Relaxed surfaces of Ac2BiO2 (I4/mmm)

Miller indices refer to the conventional cell with roughly a = 4.2 Å, c = 14.7 Å. A slab's termination, or an adsorbate's site, needn't be the most stable one. Unless it was free, the lattice is the bulk crystal's, which may come from another functional.

A (103) slab (10 Ac, 5 Bi and 10 O atoms), relaxed in r2SCAN:
25
Lattice="4.2094 0 0 -2.1047 9.7009 0 0 0 30.1807" pbc="T T F"
O 2.105 2.64 7.918
Ac 0 3.639 8.6
Ac 2.105 0.396 8.8
Bi 2.105 6.663 9.002
O 0 1.359 9.5
O 2.105 0.158 11.163
Bi 2.105 4.421 11.601
Ac 0 1.121 12.047
Ac 0 7.492 11.956
O 2.105 8.49 12.789
O 0 7.045 14.355
Ac 0 4.643 14.981
Bi 2.105 1.482 15.09
Ac 2.105 8.021 15.2
O 2.105 5.619 15.826
O 0 4.174 17.392
Ac 0 1.842 18.134
Ac 2.105 5.172 18.225
Bi 0 8.243 18.579
O 2.105 2.805 19.018
O 0 1.604 20.681
Bi 0 6.001 21.179
Ac 2.105 2.567 21.381
Ac 2.105 9.025 21.581
O 2.105 0.323 22.263

A (101) slab (16 Ac, 8 Bi and 16 O atoms), relaxed in r2SCAN:
40
Lattice="7.9435 0 0 2.2306 8.1179 0 0 0 31.9895" pbc="T T F"
Bi 7.767 0.021 8.636
O 5.209 5.092 8.892
O 4.022 1.118 8.953
Ac 5.684 2.787 9.228
Ac 6.729 6.918 9.151
Ac 2.314 1.546 10.591
Ac 3.476 5.601 10.559
O 4.071 3.249 10.933
O 5.193 7.309 10.947
Bi 6.897 0.227 11.642
Bi 8.036 4.39 11.681
O 2.928 1.378 12.976
O 4.038 5.443 12.972
Ac 4.671 3.094 13.337
Ac 5.786 7.132 13.341
Ac 1.138 1.877 14.608
Ac 2.249 5.924 14.611
O 2.877 3.576 14.985
O 3.987 7.636 14.978
Bi 5.749 0.624 15.911
Bi 6.792 4.661 16.079
O 1.72 1.709 17.005
O 2.841 5.767 17.012
Ac 3.459 3.408 17.382
Ac 4.579 7.479 17.379
Ac 8.985 6.271 18.648
Ac 7.87 2.191 18.652
O 1.669 3.907 19.013
O 2.791 7.96 19.017
Bi 4.505 0.895 20.309
Bi 5.644 5.057 20.348
O 9.578 6.094 21.042
O 8.47 2.036 21.057
Ac 2.283 3.739 21.398
Ac 3.352 7.802 21.431
Ac 6.858 2.498 22.761
Ac 8.042 6.485 22.839
O 8.519 4.167 23.036
O 7.332 0.193 23.098
Bi 4.774 5.264 23.353

A (102) slab (24 Ac, 12 Bi and 24 O atoms), relaxed in r2SCAN with the first 26 atoms held:
60
Lattice="8.4188 0 0 0 16.9657 0 0 0 26.7638" pbc="T T F"
O 2.105 1.108 11.555
O 6.314 1.108 11.555
Bi 2.105 5.35 11.555
Bi 6.314 5.35 11.555
O 2.105 9.591 11.555
O 6.314 9.591 11.555
Ac 0 2.221 12.19
Ac 4.209 2.221 12.19
Ac 2.105 15.917 12.746
Ac 6.314 15.917 12.746
O 0 0.064 13.382
O 4.209 0.064 13.382
O 0 8.547 13.382
O 4.209 8.547 13.382
Bi 0 12.788 13.382
Bi 4.209 12.788 13.382
Ac 2.105 9.659 14.018
Ac 6.314 9.659 14.018
Ac 0 6.39 14.573
Ac 4.209 6.39 14.573
Bi 2.105 3.261 15.209
Bi 6.314 3.261 15.209
O 2.105 7.502 15.209
O 6.314 7.502 15.209
O 2.105 15.985 15.209
O 6.314 15.985 15.209
O 6.314 3.044 7.935
O 2.105 2.956 7.98
Ac 0.018 4.031 8.514
Ac 4.192 4.031 8.514
Bi 2.105 6.802 8.742
Ac 2.105 0.837 9.178
Ac 6.314 0.877 9.172
O 4.211 1.974 9.712
O 8.418 1.974 9.712
O 4.226 10.71 9.823
O 8.402 10.71 9.823
Bi 4.217 14.777 9.856
Bi 8.411 14.777 9.856
Ac 2.105 11.715 10.295
Ac 6.314 11.751 10.349
Ac 0.001 8.549 10.909
Ac 4.209 8.549 10.909
Ac 0.001 0.061 15.855
Ac 4.209 0.061 15.855
Ac 6.314 13.826 16.414
Ac 2.105 13.861 16.469
Bi 4.217 10.799 16.908
Bi 8.411 10.799 16.908
O 4.226 14.866 16.94
O 8.402 14.866 16.94
O 4.211 6.637 17.052
O 8.418 6.637 17.052
Ac 6.314 7.734 17.592
Ac 2.105 7.773 17.586
Bi 2.105 1.809 18.022
Ac 0.018 4.58 18.25
Ac 4.192 4.58 18.25
O 6.314 5.566 18.829
O 2.105 5.655 18.784

A (217) slab (32 Ac, 16 Bi and 32 O atoms), relaxed in r2SCAN with the first 30 atoms held:
80
Lattice="9.9266 0 0 -1.785 18.7402 0 0 0 27.0239" pbc="T T F"
Ac 0.003 0.946 11.606
Ac -0.889 10.316 11.606
O 7.641 8.292 11.758
O 6.748 17.662 11.758
Bi 3.57 2.231 12.109
Bi 2.678 11.601 12.109
O 8.533 5.54 12.46
O 7.641 14.91 12.46
Ac 7.137 3.516 12.612
Ac 6.244 12.886 12.612
Ac 0.896 4.813 13.008
Ac 0.003 14.183 13.008
O 9.426 2.789 13.161
O 8.533 12.159 13.161
Bi 4.463 6.098 13.512
Bi 3.57 15.468 13.512
O 0.392 0.037 13.863
O -0.501 9.407 13.863
Ac 8.029 7.383 14.015
Ac 7.137 16.753 14.015
Ac 1.789 8.68 14.411
Ac 0.896 18.05 14.411
O 0.392 6.656 14.564
O -0.501 16.026 14.564
Bi 6.248 0.595 14.915
Bi 5.355 9.965 14.915
O 1.284 3.904 15.266
O 0.392 13.274 15.266
Ac -0.113 1.88 15.418
Ac -1.005 11.25 15.418
Bi 0.57 0.332 8.224
O 5.042 3.481 8.282
Ac 3.762 1.554 8.373
O 3.955 12.727 8.413
Ac 2.633 10.818 8.688
Ac 7.287 2.605 8.848
O 5.827 0.76 8.932
Ac 6.215 11.965 8.872
O 4.777 10.096 9.029
Bi 0.913 3.484 9.106
Bi 0.014 13.118 9.422
O 5.896 7.067 9.732
Ac 4.477 5.215 9.839
O 4.945 16.409 9.75
Ac 3.502 14.569 9.88
Ac 7.221 15.845 10.228
Ac 8.152 6.458 10.26
O 6.782 4.423 10.365
O 5.821 13.777 10.357
Bi 0.757 17.553 10.382
Bi 1.634 7.775 10.473
O 7.62 1.692 11.028
O 6.724 11.017 10.996
Ac 4.435 18.36 11.038
Ac 5.281 8.937 11.113
Ac 2.752 12.629 15.911
O 2.197 1.134 15.996
Ac 3.598 3.207 15.986
O 1.309 10.55 16.028
Bi 7.275 4.014 16.642
Bi 6.399 13.791 16.551
O 2.211 7.79 16.667
O 1.251 17.144 16.659
Ac 0.811 5.721 16.796
Ac -0.12 15.109 16.764
Ac 4.53 6.997 17.144
Ac 3.556 16.351 17.185
O 3.087 5.158 17.274
O 2.137 14.499 17.292
Bi 8.018 8.449 17.602
Bi 7.12 18.082 17.918
O 3.255 11.47 17.995
O 3.991 2.066 18.092
Ac 2.53 0.221 18.176
Ac 1.818 9.601 18.152
Ac 5.399 10.748 18.336
O 4.078 8.84 18.611
Ac 6.055 1.272 18.651
O 2.991 18.085 18.742
Bi 9.247 2.494 18.8

A (102) slab (12 Ac, 6 Bi and 12 O atoms), relaxed in r2SCAN:
30
Lattice="4.2094 0 0 0 16.9657 0 0 0 26.208" pbc="T T F"
Ac 0 7.545 7.939
O 2.105 8.633 8.182
O 2.105 0.785 8.532
Ac 0 1.903 9.013
Bi 2.105 4.803 8.977
Ac 2.105 15.676 9.78
O 0 8.202 10.167
O 0 16.767 10.267
Ac 2.105 9.394 10.566
Bi 0 12.41 10.827
Ac 0 6.174 11.674
O 2.105 7.457 12.116
O 2.105 15.914 12.126
Bi 2.105 3.105 12.359
Ac 0 0.131 12.762
Ac 2.105 13.829 13.446
Bi 0 10.855 13.849
O 0 6.503 14.092
O 0 15.012 14.082
Ac 2.105 7.786 14.534
Bi 2.105 1.55 15.381
Ac 0 4.566 15.642
O 2.105 14.159 15.94
O 2.105 5.759 16.041
Ac 0 15.25 16.427
Bi 0 9.158 17.231
Ac 2.105 12.057 17.195
O 0 13.175 17.676
O 0 5.327 18.026
Ac 2.105 6.415 18.269

A (105) slab (24 Ac, 12 Bi and 24 O atoms), relaxed in r2SCAN:
60
Lattice="4.2094 0 0 0 25.6893 0 0 0 30.2814" pbc="T T F"
Bi 0 25.158 8.262
O 0 18.769 8.598
O 2.105 5.504 8.686
Ac 0 16.447 8.701
Ac 2.105 3.11 8.959
Ac 0 6.318 9.581
O 2.105 16.982 9.625
Ac 2.105 19.557 9.554
O 0 3.859 9.842
Bi 0 22.667 10.167
Bi 2.105 9.414 10.282
O 0 15.061 10.673
Ac 0 12.484 11.089
O 2.105 2.289 11.169
Ac 2.105 25.489 11.352
Ac 2.105 15.775 11.915
O 2.105 13.296 11.993
Ac 0 2.991 12.254
O 0 0.56 12.433
Bi 0 18.974 12.477
Bi 2.105 6.08 12.707
O 0 11.563 13.268
Ac 0 9.046 13.489
Ac 2.105 21.998 13.509
O 2.105 24.447 13.572
Ac 2.105 12.266 14.362
O 2.105 9.821 14.541
O 0 22.659 14.602
Ac 0 25.15 14.635
Bi 0 15.276 14.947
Bi 2.105 2.566 15.334
Ac 2.105 18.381 15.646
O 0 8.02 15.741
O 2.105 20.872 15.68
Ac 0 5.575 15.919
O 0 19.083 16.709
Ac 2.105 8.795 16.792
Ac 0 21.532 16.773
O 2.105 6.279 17.013
Bi 0 11.761 17.575
O 2.105 17.282 17.848
Bi 2.105 24.557 17.804
Ac 2.105 14.851 18.027
O 0 4.545 18.288
Ac 0 2.066 18.367
Ac 0 18.041 18.93
O 0 15.552 19.112
Ac 2.105 5.358 19.192
O 2.105 2.781 19.608
Bi 0 8.428 20
Bi 2.105 20.864 20.114
O 2.105 13.982 20.439
O 0 0.86 20.656
Ac 2.105 11.524 20.701
Ac 0 23.973 20.727
Ac 0 14.732 21.323
Ac 2.105 1.394 21.581
O 0 12.337 21.596
O 2.105 24.761 21.683
Bi 2.105 18.373 22.019

A (217) slab (16 Ac, 8 Bi and 16 O atoms), relaxed in r2SCAN with the first 16 atoms held:
40
Lattice="9.4125 0 0 0.9413 9.8819 0 0 0 26.6732" pbc="T T F"
Ac 0.941 6.183 11.209
Ac 8.471 0.093 11.606
O 1.883 8.393 11.758
Bi 7.53 3.765 12.109
O 4.706 9.02 12.46
Ac 6.589 7.438 12.612
Ac 4.706 1.348 13.008
O 7.53 9.648 13.161
Bi 3.765 5.021 13.512
O 9.413 0.393 13.863
Ac 2.824 8.693 14.015
Ac 0.941 2.603 14.411
O 2.824 1.021 14.564
Bi 9.413 6.276 14.915
O 5.648 1.649 15.266
Ac 7.53 0.066 15.418
Bi 9.286 0.609 8.235
O 6.532 5.348 8.307
Ac 8.353 3.905 8.474
Ac 7.568 7.504 8.857
O 9.27 5.903 9.047
Bi 6.125 1.305 9.183
Ac 4.707 4.964 9.833
O 2.944 6.463 9.838
Ac 3.707 8.675 10.225
Bi 1.694 2.32 10.295
O 5.674 7.178 10.329
O 8.456 7.77 11.064
Ac 6.545 3.925 15.95
O 8.47 2.3 16.047
Bi 5.967 7.597 16.449
O 1.896 2.943 16.638
Ac 3.762 1.323 16.763
Ac 2.959 5.173 17.125
O 4.612 3.511 17.311
Bi 1.822 8.823 17.646
O 7.786 4.333 18.029
Ac 9.496 2.714 18.159
Ac 8.75 6.386 18.379
O 1.095 4.884 18.617

A (109) slab (28 Ac, 14 Bi and 28 O atoms), relaxed in r2SCAN:
70
Lattice="8.4188 0 0 -2.1047 20.3237 0 0 0 26.5778" pbc="T T F"
Ac -0.011 3.956 8.195
Ac 4.216 3.953 8.196
Bi 4.196 17.514 8.219
O -0.006 6.222 8.65
O 4.213 6.22 8.65
O 2.103 4.232 9.225
O 6.312 4.283 9.25
Bi 0.571 12.123 9.471
Bi 3.696 12.132 9.482
Ac 2.2 20.028 9.566
Ac 6.209 20.045 9.56
Ac 2.104 6.74 9.776
Ac 6.312 6.77 9.763
O -0.027 2.229 9.871
O 4.23 2.226 9.872
O 2.099 0.129 10.553
O 6.311 0.262 10.755
Ac 2.21 15.98 10.842
Ac 6.2 16.057 10.807
Bi 0.106 9.496 11.044
Bi 4.113 9.483 11.054
Ac 2.103 2.589 11.198
Ac 6.309 2.686 11.26
O 2.102 18.47 11.37
O 6.311 18.479 11.365
O -0.003 16.471 11.765
O 4.213 16.474 12.107
Bi 0.017 5.49 12.517
Bi 4.193 5.481 12.52
Ac 6.288 12.054 12.481
Ac 0.001 18.869 12.565
Ac 4.2 18.887 12.627
Ac 2.131 12.066 12.721
O 6.254 14.498 12.691
O 2.163 14.522 12.819
O -0.059 12.553 13.758
O 4.269 12.577 13.887
Ac -0.026 15.01 13.857
Ac 2.103 8.207 14.013
Ac 6.323 8.189 13.951
Bi 0.016 1.271 14.057
Bi 4.193 1.262 14.061
Ac 4.235 15.022 14.097
O 6.311 10.601 14.471
O 2.108 10.604 14.813
O 0.003 8.606 15.208
O 4.213 8.597 15.213
Ac 6.319 4.066 15.318
Ac 2.106 4.163 15.38
Bi 1.998 17.58 15.534
Bi 6.41 17.593 15.524
Ac -0.105 11.095 15.736
O 6.317 6.49 15.823
Ac 4.323 11.018 15.771
O 2.111 6.623 16.025
O -0.021 4.526 16.706
O 4.237 4.522 16.707
Ac 2.105 0.012 16.802
Ac 4.211 20.306 16.815
Ac -0.095 7.047 17.012
Ac 4.314 7.031 17.018
Bi 6.828 14.944 17.095
Bi 1.534 14.952 17.106
O 6.316 2.469 17.328
O 2.107 2.52 17.352
O -0.004 0.531 17.927
O 4.216 0.53 17.927
Ac -0.007 2.799 18.382
Ac 4.22 2.795 18.383
Bi 6.327 9.562 18.359

A (116) slab (12 Ac, 6 Bi and 12 O atoms), relaxed in r2SCAN:
30
Lattice="5.953 0 0 0 11.5748 0 0 0 25.3523" pbc="T T F"
Ac 0 6.411 8.045
Bi 0 2.089 8.07
O 1.402 8.298 8.082
O 4.551 8.298 8.082
Ac 0 10.134 8.176
Bi 2.977 0.659 9.221
O 1.478 5.992 9.866
O 4.475 5.992 9.866
Ac 2.977 8.03 9.904
Ac 2.977 4.038 9.953
Ac 0 1.664 11.647
Bi 0 9.564 11.576
O 1.473 3.671 11.802
O 4.48 3.671 11.802
Ac 0 5.666 11.878
Ac 2.977 10.782 13.474
O 1.504 1.202 13.551
O 4.449 1.202 13.551
Ac 2.977 3.209 13.705
Bi 2.977 6.884 13.776
Ac 0 0.836 15.4
Ac 0 8.418 15.448
O 1.499 10.456 15.486
O 4.454 10.456 15.486
Bi 0 4.214 16.131
Ac 2.977 6.314 17.176
Bi 2.977 2.784 17.282
O 1.574 8.15 17.27
O 4.379 8.15 17.27
Ac 2.977 10.037 17.307

A (116) slab (18 Ac, 9 Bi and 18 O atoms), relaxed in r2SCAN:
45
Lattice="5.953 0 0 0 11.5748 0 0 0 31.0339" pbc="T T F"
Ac 0 6.387 8.006
O 1.397 8.284 8.066
O 4.556 8.284 8.066
Bi 0 2.035 8.172
Ac 0 10.119 8.2
Bi 2.977 0.53 9.424
O 1.483 5.96 9.814
O 4.47 5.96 9.814
Ac 2.977 3.99 9.941
Ac 2.977 7.993 9.873
Bi 0 9.52 11.649
Ac 0 1.69 11.759
O 1.487 3.684 11.802
O 4.466 3.684 11.802
Ac 0 5.654 11.834
Ac 2.977 10.917 13.578
O 1.497 1.311 13.662
O 4.456 1.311 13.662
Bi 2.977 7.031 13.663
Ac 2.977 3.284 13.752
Ac 0 8.604 15.431
Bi 0 4.78 15.517
O 1.495 10.567 15.517
O 4.458 10.567 15.517
Ac 0 0.955 15.603
Ac 2.977 6.275 17.282
Bi 2.977 2.528 17.371
O 1.497 8.249 17.372
O 4.456 8.249 17.372
Ac 2.977 10.217 17.456
Ac 0 3.906 19.2
O 1.487 5.875 19.232
O 4.466 5.875 19.232
Ac 0 7.87 19.275
Bi 0 0.039 19.385
Ac 2.977 5.569 21.093
Ac 2.977 1.566 21.161
O 1.483 3.6 21.22
O 4.47 3.6 21.22
Bi 2.977 9.029 21.61
Ac 0 11.015 22.834
Bi 0 7.524 22.862
O 1.397 1.275 22.968
O 4.556 1.275 22.968
Ac 0 3.173 23.028
